Relaxed structures from a DFT study of these cases:
- Ti on Nb's site in NbSi2 (P6222)
- Ti on Si's site in NbSi2 (P6222)

They can include metastable forms and reference structures, such as a clean host or a free molecule. Learned potentials proposed many of the starting structures, and made any amorphous part.

A periodic cell (Nb80Si162Ti), relaxed in r2SCAN:
243
Lattice="14.3803 0 0 -7.1902 12.4537 0 0 0 19.755" pbc="T T T"
Si 1.116 0.669 1.099
Si 5.934 0.66 1.097
Si 10.73 0.66 1.097
Ti -1.198 2.076 1.097
Nb 3.598 2.077 1.099
Nb 8.385 2.075 1.099
Si 1.253 3.491 1.097
Si 6.05 3.492 1.097
Si 10.867 3.482 1.099
Si -1.259 4.783 1.096
Si 3.535 4.809 1.097
Si 8.336 4.807 1.097
Nb -3.593 6.223 1.097
Nb 1.201 6.229 1.096
Nb 5.993 6.227 1.097
Si -1.141 7.638 1.098
Si 3.652 7.645 1.098
Si 8.447 7.645 1.097
Si -3.654 8.96 1.097
Si 1.141 8.96 1.098
Si 5.934 8.967 1.098
Nb -5.994 10.382 1.097
Nb -1.199 10.378 1.097
Nb 3.593 10.376 1.096
Si -3.543 11.798 1.097
Si 1.258 11.796 1.097
Si 6.052 11.822 1.096
Nb 2.394 0.002 3.291
Nb 7.19 0 3.291
Nb 11.984 0.008 3.291
Si -0.013 1.342 3.277
Si 4.793 1.318 3.294
Si 9.586 1.318 3.292
Si 2.398 2.833 3.292
Si 7.191 2.833 3.294
Si 11.997 2.809 3.277
Nb 0 4.143 3.291
Nb 9.589 4.149 3.291
Nb 4.794 4.152 3.291
Si -2.392 5.467 3.293
Si 2.397 5.467 3.29
Si 7.193 5.467 3.292
Si -0.001 6.982 3.292
Si 4.794 6.986 3.293
Si 9.587 6.982 3.293
Nb -2.397 8.301 3.292
Nb 2.397 8.302 3.293
Nb 7.19 8.304 3.292
Si -4.794 9.623 3.293
Si -0.001 9.619 3.293
Si 4.794 9.623 3.292
Si -2.399 11.138 3.292
Si 2.396 11.138 3.29
Si 7.185 11.138 3.293
Si 3.652 0.659 5.486
Si 8.446 0.659 5.486
Si 13.243 0.659 5.485
Nb 1.199 2.075 5.485
Nb 5.992 2.076 5.488
Nb 10.785 2.076 5.485
Si -1.259 3.492 5.485
Si 3.538 3.493 5.486
Si 8.332 3.493 5.486
Si 1.255 4.809 5.486
Si 6.049 4.81 5.487
Si 10.844 4.809 5.485
Nb -1.199 6.228 5.49
Nb 3.594 6.227 5.487
Nb 8.389 6.226 5.487
Si -3.652 7.644 5.487
Si 1.14 7.643 5.487
Si 5.935 7.644 5.487
Si -1.141 8.961 5.487
Si 3.653 8.962 5.487
Si 8.446 8.961 5.487
Nb -3.596 10.379 5.487
Nb 1.199 10.378 5.487
Nb 5.993 10.377 5.49
Si -6.051 11.796 5.485
Si -1.256 11.795 5.487
Si 3.539 11.796 5.486
Si 1.141 0.66 7.682
Si 5.934 0.658 7.682
Si 10.728 0.659 7.681
Nb -1.198 2.076 7.683
Nb 3.595 2.076 7.682
Nb 8.389 2.076 7.682
Si 1.256 3.492 7.681
Si 6.049 3.493 7.682
Si 10.843 3.492 7.682
Si -1.255 4.809 7.682
Si 3.537 4.81 7.682
Si 8.331 4.81 7.682
Nb -3.595 6.227 7.681
Nb 1.198 6.226 7.682
Nb 5.991 6.227 7.683
Si -1.141 7.645 7.683
Si 3.652 7.644 7.682
Si 8.446 7.643 7.683
Si -3.652 8.962 7.683
Si 1.141 8.961 7.682
Si 5.934 8.96 7.683
Nb -5.992 10.378 7.681
Nb -1.198 10.378 7.683
Nb 3.595 10.379 7.682
Si -3.537 11.795 7.682
Si 1.256 11.795 7.682
Si 6.049 11.796 7.682
Nb 2.397 0 9.877
Nb 7.19 0 9.877
Nb 11.983 0 9.877
Si 0 1.318 9.877
Si 4.793 1.318 9.877
Si 9.587 1.317 9.877
Si 2.397 2.834 9.877
Si 7.19 2.834 9.877
Si 11.983 2.834 9.877
Nb 0 4.151 9.877
Nb 4.793 4.151 9.877
Nb 9.587 4.151 9.877
Si -2.396 5.469 9.877
Si 2.397 5.469 9.877
Si 7.19 5.469 9.877
Si 0 6.985 9.877
Si 4.793 6.985 9.877
Si 9.587 6.985 9.877
Nb -2.397 8.302 9.878
Nb 2.397 8.302 9.877
Nb 7.19 8.303 9.878
Si -4.794 9.62 9.877
Si 0 9.62 9.877
Si 4.793 9.62 9.877
Si -2.397 11.136 9.877
Si 2.397 11.136 9.877
Si 7.19 11.136 9.877
Si 3.652 0.659 12.073
Si 8.446 0.659 12.073
Si 13.239 0.659 12.073
Nb 1.198 2.076 12.073
Nb 5.992 2.076 12.073
Nb 10.785 2.075 12.073
Si -1.256 3.493 12.073
Si 3.538 3.493 12.073
Si 8.331 3.492 12.073
Si 1.256 4.81 12.073
Si 6.049 4.81 12.073
Si 10.842 4.81 12.073
Nb -1.198 6.227 12.073
Nb 3.595 6.227 12.073
Nb 8.389 6.227 12.072
Si -3.652 7.643 12.073
Si 1.141 7.644 12.073
Si 5.934 7.644 12.073
Si -1.141 8.961 12.073
Si 3.653 8.961 12.073
Si 8.446 8.961 12.073
Nb -3.595 10.378 12.072
Nb 1.198 10.378 12.073
Nb 5.992 10.378 12.073
Si -6.049 11.795 12.073
Si -1.256 11.795 12.073
Si 3.538 11.795 12.073
Si 1.14 0.66 14.268
Si 5.935 0.659 14.268
Si 10.728 0.659 14.269
Nb -1.198 2.076 14.267
Nb 3.594 2.076 14.268
Nb 8.389 2.076 14.268
Si 1.255 3.493 14.269
Si 6.049 3.492 14.268
Si 10.844 3.491 14.268
Si -1.255 4.81 14.268
Si 3.537 4.81 14.268
Si 8.33 4.81 14.267
Nb -3.595 6.226 14.269
Nb 1.198 6.227 14.268
Nb 5.991 6.227 14.267
Si -1.141 7.644 14.268
Si 3.653 7.644 14.268
Si 8.446 7.644 14.267
Si -3.652 8.961 14.267
Si 1.141 8.961 14.268
Si 5.934 8.961 14.268
Nb -5.992 10.378 14.269
Nb -1.198 10.378 14.267
Nb 3.595 10.378 14.268
Si -3.537 11.795 14.267
Si 1.256 11.795 14.268
Si 6.048 11.795 14.268
Nb 7.19 0.001 16.463
Nb 11.984 -0.001 16.465
Si -0.002 1.314 16.465
Si 4.793 1.317 16.463
Si 9.588 1.318 16.464
Si 2.396 2.833 16.464
Si 7.191 2.834 16.463
Si 11.986 2.837 16.465
Nb 0 4.152 16.465
Nb 4.793 4.15 16.463
Nb 9.586 4.153 16.46
Si -2.396 5.467 16.465
Si 2.397 5.469 16.464
Si 7.19 5.469 16.463
Si 0 6.984 16.464
Si 4.794 6.985 16.463
Si 9.586 6.985 16.463
Nb -2.396 8.301 16.463
Nb 2.397 8.302 16.462
Nb 7.19 8.303 16.463
Si -4.793 9.62 16.463
Si 0 9.62 16.463
Si 4.794 9.62 16.464
Si -2.397 11.136 16.463
Si 2.397 11.136 16.464
Si 7.19 11.138 16.465
Nb -4.793 12.452 16.46
Si 3.649 0.66 18.658
Si 8.447 0.658 18.66
Si 13.225 0.682 18.673
Nb 1.191 2.08 18.659
Nb 5.992 2.076 18.657
Nb 10.792 2.072 18.659
Si -1.241 3.469 18.673
Si 3.537 3.494 18.66
Si 8.334 3.492 18.658
Si 1.256 4.811 18.658
Si 6.05 4.81 18.657
Si 10.841 4.805 18.657
Nb -1.198 6.224 18.659
Nb 3.596 6.227 18.659
Nb 8.39 6.226 18.658
Si -3.65 7.642 18.657
Si 1.141 7.643 18.656
Si 5.934 7.647 18.658
Si -1.141 8.958 18.658
Si 3.652 8.962 18.656
Si 8.443 8.963 18.657
Nb -3.596 10.379 18.658
Nb 1.198 10.378 18.659
Nb 5.991 10.381 18.659
Si -6.048 11.8 18.657
Si -1.257 11.794 18.657
Si 3.537 11.794 18.658

A periodic cell (Nb81Si161Ti), relaxed in r2SCAN:
243
Lattice="14.3803 0 0 -7.1902 12.4537 0 0 0 19.755" pbc="T T T"
Nb 3.627 2.062 1
Si 1.178 0.712 1.107
Si 5.936 0.656 1.093
Si 10.728 0.659 1.095
Nb 8.39 2.075 1.096
Nb 13.17 2.071 1.089
Si 1.237 3.492 1.062
Si 6.043 3.487 1.09
Si 10.839 3.491 1.097
Si -1.262 4.807 1.073
Si 3.522 4.773 1.125
Si 8.328 4.809 1.096
Nb 1.199 6.239 1.087
Nb 5.987 6.225 1.096
Nb 10.78 6.227 1.096
Si -1.144 7.643 1.095
Si 3.656 7.649 1.097
Si 8.444 7.644 1.098
Si -3.651 8.963 1.095
Si 1.141 8.964 1.096
Si 5.936 8.963 1.098
Nb -1.193 10.377 1.096
Nb 3.597 10.383 1.098
Nb 8.385 10.381 1.093
Si -3.528 11.798 1.079
Si 1.256 11.795 1.098
Si 6.053 11.799 1.095
Nb 7.185 0.009 3.293
Nb 11.989 0.009 3.292
Si 0.038 1.343 3.307
Si 4.755 1.343 3.278
Si 9.587 1.321 3.292
Ti 2.397 2.75 3.292
Si 7.188 2.831 3.291
Si 11.985 2.831 3.294
Nb -0.029 4.17 3.264
Nb 4.823 4.17 3.321
Nb 9.587 4.154 3.292
Si -2.393 5.466 3.288
Si 2.397 5.484 3.292
Si 7.186 5.466 3.297
Si -0.001 6.987 3.29
Si 4.794 6.987 3.295
Si 9.587 6.983 3.292
Nb -2.397 8.306 3.292
Nb 2.397 8.295 3.292
Nb 7.191 8.306 3.293
Si -4.793 9.626 3.292
Si 0 9.622 3.294
Si 4.793 9.622 3.291
Si -2.389 11.14 3.292
Si 2.397 11.144 3.292
Si 7.182 11.14 3.293
Nb -4.793 12.391 3.292
Si 3.615 0.712 5.478
Si 8.445 0.659 5.49
Si 13.238 0.656 5.492
Nb 6.004 2.071 5.496
Nb 10.784 2.075 5.489
Si -1.25 3.487 5.495
Si 3.556 3.492 5.523
Si 8.334 3.491 5.488
Si 1.272 4.773 5.46
Si 6.056 4.807 5.512
Si 10.846 4.809 5.489
Nb -1.194 6.225 5.489
Nb 3.595 6.239 5.498
Nb 8.393 6.227 5.489
Si -3.651 7.644 5.487
Si 1.138 7.649 5.488
Si 5.937 7.643 5.49
Si -1.143 8.963 5.487
Si 3.652 8.964 5.489
Si 8.445 8.963 5.49
Nb -3.592 10.381 5.492
Nb 1.196 10.383 5.486
Nb 5.987 10.377 5.489
Si -6.059 11.798 5.506
Si -1.259 11.799 5.49
Si 3.537 11.795 5.487
Nb 1.167 2.062 5.585
Si 1.136 0.647 7.72
Si 5.929 0.656 7.686
Si 10.727 0.659 7.685
Nb -1.198 2.072 7.696
Nb 3.596 2.073 7.711
Nb 8.388 2.075 7.685
Si 1.269 3.508 7.713
Si 6.053 3.488 7.694
Si 10.846 3.491 7.685
Si -1.254 4.809 7.684
Si 3.536 4.809 7.686
Si 8.333 4.809 7.684
Nb -3.594 6.226 7.684
Nb 1.202 6.228 7.678
Nb 5.992 6.227 7.689
Si -1.141 7.642 7.682
Si 3.651 7.648 7.688
Si 8.446 7.642 7.684
Si -3.652 8.962 7.684
Si 1.141 8.962 7.681
Si 5.937 8.962 7.686
Nb -1.201 10.376 7.683
Nb 3.598 10.38 7.685
Nb 8.388 10.372 7.689
Si -3.54 11.801 7.683
Si 1.256 11.794 7.683
Si 6.047 11.793 7.691
Nb 7.192 -0.001 9.879
Nb 11.982 -0.001 9.883
Si -0.002 1.318 9.887
Si 4.795 1.316 9.887
Si 9.587 1.317 9.879
Si 2.397 2.839 9.892
Si 7.192 2.833 9.88
Si 11.981 2.835 9.882
Nb -0.003 4.154 9.887
Nb 4.794 4.155 9.884
Nb 9.587 4.152 9.879
Si -2.397 5.469 9.877
Si 2.396 5.474 9.881
Si 7.192 5.468 9.88
Si 0.001 6.984 9.874
Si 4.792 6.986 9.882
Si 9.587 6.984 9.878
Nb -2.395 8.301 9.878
Nb 2.396 8.304 9.879
Nb 7.191 8.301 9.88
Si -4.792 9.618 9.881
Si 0 9.62 9.877
Si 4.794 9.62 9.88
Si -2.398 11.135 9.876
Si 2.396 11.136 9.878
Si 7.19 11.134 9.883
Nb -4.791 12.45 9.891
Si 3.654 0.658 12.076
Si 8.446 0.658 12.072
Si 13.238 0.657 12.076
Nb 1.198 2.076 12.077
Nb 5.994 2.076 12.074
Nb 10.785 2.075 12.074
Si -1.258 3.493 12.076
Si 3.539 3.496 12.075
Si 8.332 3.493 12.074
Si 1.257 4.812 12.074
Si 6.051 4.812 12.075
Si 10.843 4.81 12.073
Nb -1.198 6.228 12.072
Nb 3.596 6.229 12.075
Nb 8.389 6.227 12.074
Si -3.652 7.644 12.072
Si 1.14 7.645 12.072
Si 5.935 7.645 12.074
Si -1.14 8.961 12.071
Si 3.652 8.961 12.073
Si 8.447 8.96 12.073
Nb -3.595 10.377 12.073
Nb 1.198 10.378 12.072
Nb 5.991 10.377 12.075
Si -6.052 11.793 12.076
Si -1.255 11.794 12.071
Si 3.536 11.794 12.074
Si 1.139 0.658 14.264
Si 5.936 0.657 14.264
Si 10.727 0.658 14.268
Nb 3.596 2.076 14.263
Nb 8.389 2.075 14.266
Nb 13.18 2.076 14.266
Si 1.255 3.496 14.265
Si 6.051 3.493 14.264
Si 10.841 3.493 14.266
Si -1.258 4.812 14.265
Si 3.536 4.812 14.266
Si 8.331 4.81 14.267
Nb -3.596 6.227 14.266
Nb 1.198 6.229 14.265
Nb 5.992 6.228 14.268
Si -1.141 7.645 14.266
Si 3.654 7.645 14.268
Si 8.445 7.644 14.268
Si -3.653 8.96 14.266
Si 1.142 8.961 14.267
Si 5.934 8.961 14.269
Nb -5.992 10.377 14.267
Nb -1.197 10.377 14.265
Nb 3.596 10.378 14.268
Si -3.535 11.793 14.264
Si 1.257 11.794 14.266
Si 6.049 11.794 14.269
Si 2.396 2.839 16.448
Nb -4.796 12.45 16.449
Nb 7.192 -0.001 16.457
Nb 11.982 -0.001 16.461
Si -0.002 1.316 16.453
Si 4.795 1.318 16.453
Si 9.587 1.317 16.461
Si 7.192 2.835 16.458
Si 11.982 2.833 16.46
Nb -0.001 4.155 16.456
Nb 4.796 4.154 16.453
Nb 9.587 4.152 16.461
Si -2.399 5.468 16.46
Si 2.397 5.474 16.459
Si 7.19 5.469 16.463
Si 0.001 6.986 16.458
Si 4.792 6.984 16.466
Si 9.586 6.984 16.462
Nb -2.397 8.301 16.46
Nb 2.398 8.304 16.461
Nb 7.189 8.301 16.462
Si -4.795 9.618 16.459
Si 0 9.62 16.46
Si 4.794 9.62 16.463
Si -2.396 11.134 16.457
Si 2.398 11.136 16.462
Si 7.191 11.135 16.464
Si 3.657 0.647 18.62
Nb 1.198 2.073 18.629
Nb 5.991 2.072 18.644
Si -1.259 3.488 18.646
Si 3.525 3.508 18.627
Si -1.254 11.793 18.649
Si 8.446 0.659 18.655
Si 13.244 0.656 18.654
Nb 10.785 2.075 18.655
Si 8.328 3.491 18.655
Si 1.258 4.809 18.653
Si 6.048 4.809 18.656
Si 10.84 4.809 18.656
Nb -1.198 6.227 18.651
Nb 3.592 6.228 18.662
Nb 8.388 6.226 18.656
Si -3.653 7.642 18.656
Si 1.142 7.648 18.652
Si 5.934 7.642 18.658
Si -1.144 8.962 18.654
Si 3.653 8.962 18.659
Si 8.446 8.962 18.656
Nb -3.595 10.372 18.651
Nb 1.196 10.38 18.655
Nb 5.995 10.376 18.657
Si -6.047 11.801 18.657
Si 3.538 11.794 18.657
